Relaxed structures from a DFT study of these cases:
- interstitial Cl in Al3Zr (Pm-3m)
- Cl on Zr's site in Al3Zr (Pm-3m)
- off-center Cl on Al's site in Al3Zr (Pm-3m)

They can include metastable forms and reference structures, such as a clean host or a free molecule. Learned potentials proposed many of the starting structures, and made any amorphous part.

A periodic cell (Al162ClZr54), relaxed in r2SCAN:
217
Lattice="12.2604 0 12.2604 0 12.2604 12.2604 0 -12.2604 12.2604" pbc="T T T"
Al 2.034 -2.034 4.187
Al 2.04 2.105 4.247
Al 2.042 -4.081 6.141
Al 4.081 -2.042 6.141
Al 0.004 -2.044 6.162
Al 2.044 -0.004 6.162
Al 4.095 2.051 6.15
Al 2.045 -6.125 8.173
Zr 4.088 -4.088 8.178
Al 2.045 -2.045 8.182
Al 6.125 -2.045 8.173
Zr 4.091 0.002 8.185
Al 2.044 2.045 8.174
Al 6.13 2.044 8.179
Zr 4.097 4.082 8.178
Al 2.043 -8.156 10.205
Al 0.003 -6.124 10.219
Al 4.085 -6.127 10.215
Al 2.045 -4.087 10.221
Al 6.127 -4.085 10.215
Al 0.003 -2.045 10.224
Al 4.087 -2.045 10.221
Al 8.156 -2.043 10.205
Al 2.045 -0.003 10.224
Al 6.124 -0.003 10.219
Al 0.003 2.039 10.222
Al 4.083 2.039 10.221
Al 8.141 2.053 10.208
Al 2.044 4.086 10.215
Al 6.13 4.081 10.216
Al 4.095 6.11 10.209
Al 2.04 8.013 10.156
Al 2.043 -6.134 12.265
Zr 0.005 -4.085 12.265
Zr 4.087 -4.087 12.263
Al 2.046 -2.046 12.264
Al 6.134 -2.043 12.265
Zr 0.004 -0.004 12.265
Zr 4.085 -0.005 12.265
Zr 8.163 0.008 12.252
Al 2.045 2.037 12.264
Al 6.124 2.041 12.263
Zr 4.091 4.075 12.259
Al 2.044 6.098 12.264
Al 6.131 6.13 12.264
Cl 1.365 10.895 13.625
Al 2.05 -8.235 14.31
Al 6.149 -8.15 14.303
Al 0.005 -6.134 14.304
Al 4.086 -6.131 14.304
Al 8.15 -6.149 14.303
Al 2.045 -4.084 14.306
Al 6.131 -4.086 14.304
Al 0.003 -2.046 14.306
Al 4.084 -2.045 14.306
Al 8.235 -2.05 14.31
Al 2.046 -0.003 14.306
Al 6.134 -0.005 14.304
Al 10.196 0.05 14.307
Al 0.003 2.037 14.305
Al 4.087 2.039 14.306
Al 8.156 2.056 14.304
Al 12.211 2.064 14.307
Al 2.045 4.079 14.306
Al 6.125 4.088 14.305
Al 0.004 6.098 14.305
Al 4.081 6.12 14.303
Al 2.034 8.073 14.294
Al 2.167 -11.705 14.427
Al 11.705 -2.167 14.427
Al 2.044 -6.131 16.346
Al 6.131 -6.131 16.348
Zr 0.002 -4.087 16.347
Zr 4.087 -4.087 16.348
Al 2.045 -2.045 16.344
Al 6.131 -2.044 16.346
Zr 0.005 -0.005 16.346
Zr 4.087 -0.002 16.347
Al 2.045 2.039 16.348
Al 6.127 2.045 16.345
Zr 4.088 4.083 16.348
Zr 8.164 4.097 16.35
Al 2.042 6.12 16.341
Al 6.121 6.139 16.339
Zr 4.068 8.192 16.328
Zr 8.178 8.172 16.348
Zr 4.104 -12.243 16.365
Zr 4.102 -8.157 16.363
Zr 8.178 -8.178 16.358
Zr 8.157 -4.102 16.363
Zr 12.243 -4.104 16.365
Zr 8.161 0.011 16.357
Zr 12.23 0.031 16.423
Al 10.202 2.058 16.352
Zr 12.25 4.099 16.357
Al 10.156 -2.04 16.508
Al 6.135 -8.169 18.395
Al 2.043 -8.15 18.41
Al 4.087 -6.131 18.391
Al 8.169 -6.135 18.395
Al 2.044 -4.086 18.391
Al 6.131 -4.087 18.391
Al 10.209 -4.095 18.411
Al 0.005 -2.043 18.394
Al 4.086 -2.044 18.391
Al 8.15 -2.043 18.41
Al 2.043 -0.005 18.394
Al 6.129 0.006 18.389
Al 10.207 0.018 18.416
Al 0.003 2.041 18.384
Al 4.085 2.045 18.388
Al 8.165 2.052 18.392
Al 12.242 2.053 18.416
Al 2.045 4.088 18.385
Al 6.126 4.091 18.386
Al 10.208 4.096 18.392
Al 0.004 6.13 18.391
Al 4.079 6.139 18.381
Al 8.169 6.135 18.386
Al 12.255 6.132 18.389
Al 6.121 8.181 18.381
Al 6.131 12.257 18.391
Zr 8.164 -12.256 20.424
Zr 8.169 -8.169 20.43
Zr 12.256 -8.164 20.424
Al 2.043 -6.149 20.41
Al 6.135 -6.135 20.429
Al 10.216 -6.13 20.44
Zr 4.102 -4.102 20.418
Zr 8.178 -4.097 20.438
Zr 12.259 -4.091 20.445
Al 6.149 -2.043 20.41
Al 10.215 -2.044 20.434
Zr 4.097 0.011 20.422
Zr 8.177 0.01 20.438
Al 10.211 2.049 20.445
Al 2.043 2.056 20.417
Al 6.132 2.052 20.425
Zr 4.089 4.097 20.424
Zr 8.167 4.093 20.427
Zr 12.25 4.083 20.438
Al 6.126 6.135 20.429
Al 10.208 6.128 20.425
Zr 8.164 8.171 20.424
Zr 12.25 8.163 20.422
Al 2.05 -2.05 20.495
Zr 12.256 0.004 20.456
Al 10.176 -12.245 22.436
Al 12.245 -10.176 22.436
Al 4.247 -2.04 22.416
Al 10.208 -8.141 22.468
Al 8.179 -6.13 22.477
Al 6.15 -4.095 22.47
Al 10.221 -4.083 22.482
Al 8.174 -2.044 22.476
Al 2.046 0.05 22.457
Al 6.156 0.018 22.468
Al 10.222 -0.003 22.482
Al 8.185 2.049 22.472
Al 4.091 2.058 22.463
Al 6.132 4.096 22.468
Al 10.211 4.076 22.472
Al 8.165 6.128 22.468
Al 12.242 6.105 22.468
Al 10.202 8.169 22.463
Al 12.211 10.214 22.457
Al 2.167 -2.167 23.965
Zr 12.142 -12.142 24.403
Al 10.176 -10.176 24.506
Zr 8.164 -8.164 24.516
Zr 12.252 -8.163 24.512
Al 10.219 -6.124 24.523
Zr 4.104 -4.104 24.504
Zr 8.185 -4.091 24.519
Al 6.162 -2.044 24.524
Al 10.224 -2.045 24.524
Zr 4.162 0.031 24.49
Zr 8.196 0.004 24.517
Al 10.222 2.039 24.524
Al 2.046 2.064 24.471
Al 6.156 2.053 24.503
Zr 4.097 4.099 24.51
Zr 8.177 4.083 24.511
Zr 12.256 4.064 24.517
Al 6.129 6.132 24.515
Al 10.207 6.105 24.503
Zr 12.23 8.098 24.49
Zr 8.161 8.163 24.51
Al 10.196 10.214 24.471
Al 10.205 -8.156 26.564
Al 8.173 -6.125 26.566
Al 6.141 -4.081 26.563
Al 10.221 -4.087 26.566
Al 4.187 -2.034 26.555
Al 8.182 -2.045 26.566
Al 6.162 -0.004 26.565
Al 10.224 -0.003 26.565
Al 8.174 2.045 26.564
Al 4.247 2.105 26.561
Al 10.215 4.086 26.564
Al 10.156 8.013 26.561
Al 10.215 -6.127 28.606
Al 6.141 -2.042 28.602
Al 10.221 -2.045 28.608
Zr 8.185 0.002 28.612
Al 10.221 2.039 28.604
Al 6.15 2.051 28.616
Zr 12.259 4.075 28.612
Al 10.209 6.11 28.616
Al 10.215 -4.085 30.648
Al 8.173 -2.045 30.645
Al 10.219 -0.003 30.645
Al 8.179 2.044 30.651
Al 10.216 4.081 30.651
Al 10.205 -2.043 32.677
Zr 12.252 0.008 32.684
Al 10.208 2.053 32.662

A periodic cell (Al162ClZr53), relaxed in r2SCAN:
216
Lattice="12.2604 0 12.2604 0 12.2604 12.2604 0 -12.2604 12.2604" pbc="T T T"
Cl 0 0 0
Al 0 -2.007 2.007
Al 2.007 0 2.007
Al 0 2.007 2.007
Zr 0 -4.098 4.098
Al 2.034 -2.034 4.083
Zr 0 0 4.115
Zr 4.098 0 4.098
Al 2.034 2.034 4.083
Zr 0 4.098 4.098
Al 0 -6.13 6.13
Al 2.045 -4.085 6.131
Al 0 -2.05 6.134
Al 4.085 -2.045 6.131
Al 2.05 0 6.134
Al 6.13 0 6.13
Al 4.085 2.045 6.131
Al 0 2.05 6.134
Al 2.045 4.085 6.131
Al 0 6.13 6.13
Zr 0 -8.162 8.162
Al 2.045 -6.129 8.176
Zr 0 -4.085 8.175
Zr 4.085 -4.085 8.175
Al 2.043 -2.043 8.178
Al 6.129 -2.045 8.176
Zr 0 0 8.171
Zr 4.085 0 8.175
Zr 8.162 0 8.162
Al 2.043 2.043 8.178
Al 6.129 2.045 8.176
Zr 0 4.085 8.175
Zr 4.085 4.085 8.175
Al 2.045 6.129 8.176
Zr 0 8.162 8.162
Al 2.034 -8.177 10.227
Al 0 -6.126 10.21
Al 4.085 -6.129 10.215
Al 2.043 -4.082 10.218
Al 6.129 -4.085 10.215
Al 0 -2.042 10.218
Al 4.082 -2.043 10.218
Al 8.177 -2.034 10.227
Al 2.042 0 10.218
Al 6.126 0 10.21
Al 0 2.042 10.218
Al 4.082 2.043 10.218
Al 8.177 2.034 10.227
Al 2.043 4.082 10.218
Al 6.129 4.085 10.215
Al 0 6.126 10.21
Al 4.085 6.129 10.215
Al 2.034 8.177 10.227
Al 0 -10.254 10.254
Al 10.254 0 10.254
Al 0 10.254 10.254
Al 2.007 -10.254 12.26
Zr 4.098 -8.162 12.26
Zr 0 -8.146 12.26
Al 2.05 -6.126 12.26
Al 6.13 -6.13 12.26
Zr 0 -4.09 12.26
Zr 4.085 -4.085 12.26
Zr 8.162 -4.098 12.26
Al 6.126 -2.05 12.26
Al 2.042 -2.042 12.26
Al 10.254 -2.007 12.26
Zr 0 0 12.26
Zr 4.09 0 12.26
Zr 8.146 0 12.26
Al 2.042 2.042 12.26
Al 10.254 2.007 12.26
Al 6.126 2.05 12.26
Zr 0 4.09 12.26
Zr 4.085 4.085 12.26
Zr 8.162 4.098 12.26
Al 2.05 6.126 12.26
Al 6.13 6.13 12.26
Zr 0 8.146 12.26
Zr 4.098 8.162 12.26
Al 2.007 10.254 12.26
Al 2.034 -8.177 14.294
Al 6.131 -8.176 14.306
Al 0 -6.126 14.311
Al 4.085 -6.129 14.306
Al 8.176 -6.131 14.306
Al 2.043 -4.082 14.303
Al 6.129 -4.085 14.306
Al 0 -2.042 14.303
Al 4.082 -2.043 14.303
Al 8.177 -2.034 14.294
Al 2.042 0 14.303
Al 6.126 0 14.311
Al 10.254 0 14.267
Al 0 2.042 14.303
Al 4.082 2.043 14.303
Al 8.177 2.034 14.294
Al 2.043 4.082 14.303
Al 6.129 4.085 14.306
Al 0 6.126 14.311
Al 4.085 6.129 14.306
Al 8.176 6.131 14.306
Al 2.034 8.177 14.294
Al 6.131 8.176 14.306
Al 6.131 -10.215 16.345
Zr 4.082 -8.178 16.342
Al 2.045 -6.129 16.345
Al 6.13 -6.13 16.344
Al 10.215 -6.131 16.345
Zr 0 -4.085 16.346
Zr 4.085 -4.085 16.346
Zr 8.178 -4.082 16.342
Al 2.043 -2.043 16.342
Al 6.129 -2.045 16.345
Al 10.227 -2.034 16.344
Zr 4.085 0 16.346
Al 2.043 2.043 16.342
Al 6.129 2.045 16.345
Al 10.227 2.034 16.344
Zr 0 4.085 16.346
Zr 4.085 4.085 16.346
Zr 8.178 4.082 16.342
Al 2.045 6.129 16.345
Al 6.13 6.13 16.344
Al 10.215 6.131 16.345
Zr 4.082 8.178 16.342
Al 6.131 10.215 16.345
Zr 0 0 16.35
Zr 8.162 0 16.359
Al 8.176 -10.215 18.39
Al 6.13 -8.177 18.391
Al 10.215 -8.176 18.39
Al 4.083 -6.13 18.391
Al 8.177 -6.13 18.391
Al 2.045 -4.085 18.39
Al 6.13 -4.083 18.391
Al 10.215 -4.085 18.391
Al 0 -2.05 18.387
Al 4.085 -2.045 18.39
Al 8.176 -2.045 18.391
Al 2.05 0 18.387
Al 6.13 0 18.391
Al 10.21 0 18.394
Al 4.085 2.045 18.39
Al 8.176 2.045 18.391
Al 0 2.05 18.387
Al 2.045 4.085 18.39
Al 6.13 4.083 18.391
Al 10.215 4.085 18.391
Al 4.083 6.13 18.391
Al 8.177 6.13 18.391
Al 6.13 8.177 18.391
Al 10.215 8.176 18.39
Al 8.176 10.215 18.39
Zr 8.178 -8.178 20.439
Al 6.13 -6.13 20.437
Al 10.215 -6.129 20.436
Zr 4.082 -4.082 20.439
Zr 8.175 -4.085 20.435
Al 2.034 -2.034 20.438
Al 6.131 -2.045 20.436
Al 10.218 -2.043 20.439
Zr 0 0 20.406
Zr 4.098 0 20.422
Zr 8.175 0 20.435
Al 2.034 2.034 20.438
Al 6.131 2.045 20.436
Al 10.218 2.043 20.439
Zr 4.082 4.082 20.439
Zr 8.175 4.085 20.435
Al 6.13 6.13 20.437
Al 10.215 6.129 20.436
Zr 8.178 8.178 20.439
Al 10.227 -8.177 22.487
Al 8.176 -6.129 22.475
Al 6.131 -4.085 22.475
Al 10.218 -4.082 22.478
Al 4.083 -2.034 22.487
Al 8.178 -2.043 22.478
Al 2.007 0 22.514
Al 6.134 0 22.47
Al 10.218 0 22.479
Al 4.083 2.034 22.487
Al 8.178 2.043 22.478
Al 6.131 4.085 22.475
Al 10.218 4.082 22.478
Al 8.176 6.129 22.475
Al 10.227 8.177 22.487
Al 10.21 -6.126 24.521
Zr 8.175 -4.085 24.521
Al 6.134 -2.05 24.521
Al 10.218 -2.042 24.521
Zr 4.115 0 24.521
Zr 8.171 0 24.521
Al 10.218 2.042 24.521
Al 6.134 2.05 24.521
Zr 8.175 4.085 24.521
Al 10.21 6.126 24.521
Al 10.227 -8.177 26.554
Al 10.218 -4.082 26.563
Al 4.083 -2.034 26.554
Al 8.178 -2.043 26.563
Al 6.134 0 26.571
Al 10.218 0 26.563
Al 4.083 2.034 26.554
Al 8.178 2.043 26.563
Al 10.218 4.082 26.563
Al 10.227 8.177 26.554
Zr 8.175 -4.085 28.606
Al 10.218 -2.043 28.603
Zr 8.175 0 28.606
Al 10.218 2.043 28.603
Zr 8.175 4.085 28.606
Al 10.21 0 30.647
Al 10.227 -2.034 32.698
Al 10.227 2.034 32.698

A periodic cell (Al161ClZr54), relaxed in r2SCAN:
216
Lattice="12.2604 0 12.2604 0 12.2604 12.2604 0 -12.2604 12.2604" pbc="T T T"
Al 0.002 -2.018 2.043
Zr 0.003 -0.055 4.14
Zr 4.082 0.001 4.083
Al 2.094 2.021 4.265
Al 4.09 -2.046 6.133
Al 6.129 0.003 6.131
Al 2.054 -0.021 6.16
Al 4.109 2.038 6.158
Al 2.047 4.096 6.154
Al 2.046 -2.047 8.183
Al 6.133 -2.046 8.177
Zr 4.096 -0.01 8.191
Zr 8.171 -0.002 8.171
Al 2.049 2.041 8.167
Al 6.133 2.043 8.179
Zr 4.094 4.093 8.186
Al 2.043 6.133 8.182
Al 4.084 -6.127 10.212
Al 2.043 -4.081 10.213
Al 6.133 -4.085 10.217
Al 4.085 -2.046 10.22
Al 8.171 -2.044 10.217
Al 2.041 0.001 10.22
Al 6.134 0.001 10.223
Al 0.003 2.043 10.218
Al 4.084 2.042 10.221
Al 2.039 4.085 10.217
Al 6.131 4.084 10.222
Al 4.082 6.13 10.218
Al 2.044 8.166 10.216
Al 2.038 -6.117 12.246
Zr 0.003 12.205 12.207
Zr 4.084 -8.17 12.253
Al 6.134 -6.128 12.263
Zr 4.092 -4.078 12.253
Zr 8.176 -4.084 12.259
Al 2.04 -2.046 12.261
Al 6.133 -2.041 12.263
Zr -0.001 -0.001 12.264
Zr 4.085 -0.004 12.261
Zr 8.174 -0.001 12.263
Al 2.042 2.041 12.262
Al 6.126 2.041 12.263
Zr -0.001 4.082 12.264
Zr 4.083 4.087 12.261
Zr 8.165 4.085 12.26
Al 2.04 6.128 12.26
Al 6.13 6.128 12.264
Zr 0 8.17 12.264
Zr 4.091 8.165 12.255
Al 2.05 10.199 12.256
Al 4.071 -10.206 14.304
Cl 0.541 -9.715 14.304
Al 2.133 -7.975 14.304
Al 4.138 -6.1 14.304
Al 8.169 -6.13 14.304
Al 2.046 -4.106 14.304
Al 6.137 -4.081 14.304
Al 0.001 -2.048 14.304
Al 4.084 -2.045 14.304
Al 8.188 -2.038 14.304
Al 2.042 -0.001 14.304
Al 6.128 0.001 14.304
Al 10.254 0.026 14.304
Al 0 2.04 14.304
Al 4.084 2.041 14.304
Al 8.164 2.043 14.304
Al 2.042 4.083 14.304
Al 6.124 4.084 14.304
Al 0.001 6.129 14.304
Al 4.084 6.128 14.304
Al 2.048 8.174 14.304
Al 6.128 8.175 14.304
Al 4.087 10.205 14.304
Al 2.047 12.176 14.304
Al 6.134 -6.128 16.345
Zr 8.176 -4.084 16.348
Al 2.04 -2.046 16.346
Al 6.133 -2.041 16.344
Al 10.219 -2.046 16.346
Zr -0.001 -0.001 16.344
Zr 4.085 -0.004 16.347
Zr 8.174 -0.001 16.344
Al 2.042 2.041 16.346
Al 6.126 2.041 16.344
Zr -0.001 4.082 16.343
Zr 4.083 4.087 16.347
Zr 8.165 4.085 16.348
Al 2.04 6.128 16.347
Al 6.13 6.128 16.344
Zr 0 8.17 16.343
Zr 8.169 8.179 16.349
Al 6.126 10.22 16.344
Zr 4.084 -8.17 16.355
Al 2.038 -6.117 16.362
Zr 4.092 -4.078 16.355
Al 10.221 2.036 16.37
Zr 12.238 4.117 16.423
Al 10.213 6.137 16.362
Zr 4.091 8.165 16.352
Al 2.05 10.199 16.351
Al 8.172 -10.217 18.39
Al 6.132 -8.177 18.392
Al 4.084 -6.127 18.396
Al 8.177 -6.13 18.389
Al 2.043 -4.081 18.394
Al 6.133 -4.085 18.39
Al 10.216 -4.094 18.39
Al 12.259 -2.054 18.397
Al 4.085 -2.046 18.388
Al 8.171 -2.044 18.39
Al 2.041 0.001 18.388
Al 6.134 0.001 18.384
Al 10.214 -0.006 18.399
Al 0.003 2.043 18.39
Al 4.084 2.042 18.386
Al 8.181 2.041 18.39
Al 12.258 2.028 18.378
Al 2.039 4.085 18.39
Al 6.131 4.084 18.386
Al 10.209 4.093 18.401
Al 4.082 6.13 18.39
Al 8.165 6.132 18.392
Al 12.255 6.153 18.415
Al 2.044 8.166 18.391
Al 6.131 8.172 18.391
Al 8.173 10.218 18.391
Zr 8.172 -8.172 20.434
Zr 12.258 -8.176 20.438
Al 6.132 -6.129 20.436
Al 10.215 -6.125 20.418
Zr 4.092 -4.087 20.433
Zr 8.17 -4.084 20.432
Zr 12.258 -4.082 20.431
Al 2.046 -2.047 20.424
Al 6.133 -2.046 20.431
Al 10.214 -2.044 20.44
Zr 4.096 -0.01 20.417
Zr 8.171 -0.002 20.436
Zr 12.258 -0.002 20.441
Al 2.049 2.041 20.441
Al 6.133 2.043 20.428
Al 10.214 2.042 20.439
Zr 4.094 4.093 20.421
Zr 8.172 4.089 20.434
Zr 12.258 4.084 20.43
Al 2.043 6.133 20.425
Al 6.132 6.131 20.432
Zr 4.092 8.174 20.435
Zr 8.17 8.176 20.436
Zr 12.258 8.178 20.437
Al 10.214 10.216 20.428
Al 10.215 6.135 20.45
Al 2.054 -0.021 22.448
Al 4.109 2.038 22.45
Al 8.181 -10.219 22.478
Al 12.258 -10.232 22.49
Al 10.209 -8.167 22.466
Al 8.165 -6.129 22.476
Al 12.255 -6.107 22.453
Al 6.131 -4.088 22.476
Al 10.213 -4.075 22.472
Al 4.09 -2.046 22.474
Al 8.173 -2.043 22.477
Al 12.259 -2.038 22.479
Al 6.129 0.003 22.477
Al 10.217 0.002 22.479
Al 8.172 2.044 22.478
Al 2.047 4.096 22.453
Al 6.132 4.083 22.476
Al 10.22 4.086 22.478
Al 8.177 6.131 22.479
Al 12.258 6.127 22.482
Al 10.216 8.167 22.478
Al 12.259 10.207 22.471
Al 10.214 12.255 22.469
Al 2.094 2.021 24.342
Zr 12.238 -8.143 24.445
Al 10.221 -10.224 24.498
Al 10.213 -6.123 24.506
Zr 8.169 -4.082 24.518
Zr 12.256 -4.083 24.517
Al 6.126 -2.04 24.524
Al 10.215 -2.042 24.523
Zr 4.082 0.001 24.525
Zr 8.173 0.001 24.52
Al 6.13 2.044 24.524
Al 10.217 2.042 24.52
Zr 8.176 4.086 24.521
Al 10.219 6.129 24.521
Al 10.219 10.214 24.522
Al 10.189 -8.1 26.564
Al 8.175 -6.125 26.564
Al 12.254 -6.145 26.564
Al 10.212 -4.093 26.564
Al 8.173 -2.04 26.564
Al 6.13 0.006 26.564
Al 10.216 -0.002 26.564
Al 8.176 2.043 26.564
Al 6.133 4.086 26.564
Al 10.216 4.087 26.564
Al 10.217 8.168 26.564
Zr 12.256 -4.083 28.611
Al 10.215 -2.042 28.605
Zr 8.173 0.001 28.608
Al 6.13 2.044 28.604
Al 10.217 2.042 28.608
Zr 8.176 4.086 28.608
Al 10.219 6.129 28.607
Al 12.259 -2.038 30.649
Al 10.217 0.002 30.649
Al 12.258 6.127 30.646
Al 10.213 -4.075 30.656
Al 10.22 4.086 30.651
Zr 12.258 -0.002 32.688
Al 10.214 2.042 32.689
